Relaxed crystal structures

CdGaPS (Pmn21), relaxed in HSE06:
{"group": "Pmn2_1", "cell": {"a": 3.944, "b": 8.055, "c": 5.706}, "sites": [["Ga", "2a", 0, 0.1116, 0], ["Cd", "2a", 0, 0.6439, 0.0081], ["P", "2a", 0, 0.8888, 0.7314], ["S", "2a", 0, 0.3632, 0.7937]]}

CdGaPS (Cc), relaxed in HSE06:
{"group": "Cc", "cell": {"a": 8.11, "b": 8.108, "c": 6.881, "beta": 126.21}, "sites": [["Cd", "4a", 0, 0.8791, 0], ["Ga", "4a", 0.5125, 0.8676, 0.0002], ["P", "4a", 0.8675, 0.8607, 0.2506], ["S", "4a", 0.4004, 0.894, 0.2499]]}

CdGaPS (Pmn21), relaxed in HSE06:
{"group": "Pmn2_1", "cell": {"a": 3.962, "b": 16.258, "c": 5.639}, "sites": [["Ga", "2a", 0, 0.0572, -0.0221], ["Ga", "2a", 0, 0.8275, -0.008], ["Cd", "2a", 0, 0.2954, -0.002], ["Cd", "2a", 0, 0.5687, 0.0217], ["P", "2a", 0, 0.9398, 0.7219], ["P", "2a", 0, 0.1732, 0.7247], ["S", "2a", 0, 0.7024, 0.7846], ["S", "2a", 0, 0.4348, 0.7945]]}

ZnInPS (P-421m), relaxed in HSE06:
{"group": "P-42_1m", "cell": {"a": 5.716, "c": 11.186}, "sites": [["In", "2a", 0, 0, 0], ["Zn", "2b", 0, 0, 0.5], ["In", "2c", 0, 0.5, 0.2506], ["Zn", "2c", 0, 0.5, 0.7409], ["P", "4e", 0.236, 0.736, 0.8634], ["S", "4e", 0.2559, 0.7559, 0.3872]]}

ZnInPS (Pmn21), relaxed in HSE06:
{"group": "Pmn2_1", "cell": {"a": 4.036, "b": 6.931, "c": 6.571}, "sites": [["In", "2a", 0, 0.082, 0], ["Zn", "2a", 0, 0.4178, 0.5075], ["P", "2a", 0, 0.0999, 0.3816], ["S", "2a", 0, 0.4304, 0.875]]}
